Relaxed point defects in MgSiN2 (Pna21)

Each is one defect in a periodic cell, named by the atoms that it adds and removes. Nearby atoms may have rearranged, and its site needn't be the most stable one. Unless it was free, the lattice is the bulk crystal's, which may come from another functional.

One N vacancy (Mg16N31Si16, charge +1), loosely relaxed in r2SCAN+rVV10:
63
Lattice="-5.2635 -6.4473 4.9768 5.2635 -6.4473 4.9768 -5.2635 6.4473 4.9768" pbc="T T T"
N 0.594 -2.21 2.039
N -2.048 -0.978 2.042
Si -0.371 -0.839 2.492
N -2.877 -2.607 4.236
N -0.238 -0.596 4.206
N 2.049 -5.442 4.544
N -3.208 -5.463 4.603
N -0.581 -4.219 4.553
N -3.205 0.998 4.56
Mg -4.806 -2.41 4.945
Mg 0.452 -2.432 4.936
Mg -2.187 -0.784 4.937
Mg -4.818 3.997 4.917
Si -4.894 -5.658 4.98
Si 0.363 -5.637 5
Si -2.259 -4.024 5.013
Si 2.979 -4.042 5.015
Si -4.896 0.811 5.002
Si -2.261 2.411 4.995
N 0.245 -5.825 6.728
N -2.411 -3.85 6.739
N 2.877 -3.85 6.739
N -5.015 0.622 6.73
N -2.357 2.602 6.729
N 0.574 -8.668 7.049
N -2.054 -7.456 7.039
N -4.69 -2.209 7.038
N 0.572 -2.22 7.039
N -7.328 -1.003 7.047
N -2.057 -1.004 7.038
Mg -3.036 -5.68 7.423
Mg 2.161 -5.652 7.441
Mg -5.727 -3.959 7.41
Mg -0.454 -4.012 7.425
Mg -3.083 0.791 7.415
Mg -5.712 2.429 7.423
Si -2.981 -8.869 7.486
Si 2.263 -8.861 7.484
Si -0.366 -7.251 7.492
Si -3.009 -2.407 7.497
Si -5.639 -0.8 7.492
Si -0.373 -0.811 7.482
N -2.876 -9.061 9.216
N -0.258 -7.061 9.219
N -8.15 -2.61 9.22
N -2.893 -2.605 9.221
N -5.519 -0.615 9.219
N -0.262 -0.625 9.229
N -3.206 -5.441 9.508
N -5.837 -4.227 9.497
N -0.577 -4.226 9.526
N -0.567 -10.683 9.61
Mg -2.184 -7.238 9.921
Mg -4.823 -2.43 9.918
Mg -7.436 -0.813 9.917
Mg -2.212 -0.789 9.895
Si -4.885 -5.62 9.969
Si -2.26 -4.028 9.972
N -5.007 -5.83 11.699
N -2.381 -3.84 11.706
Mg -3.072 -5.661 12.408
Mg -5.7 -4.02 12.424
Si -3.006 -8.861 12.473
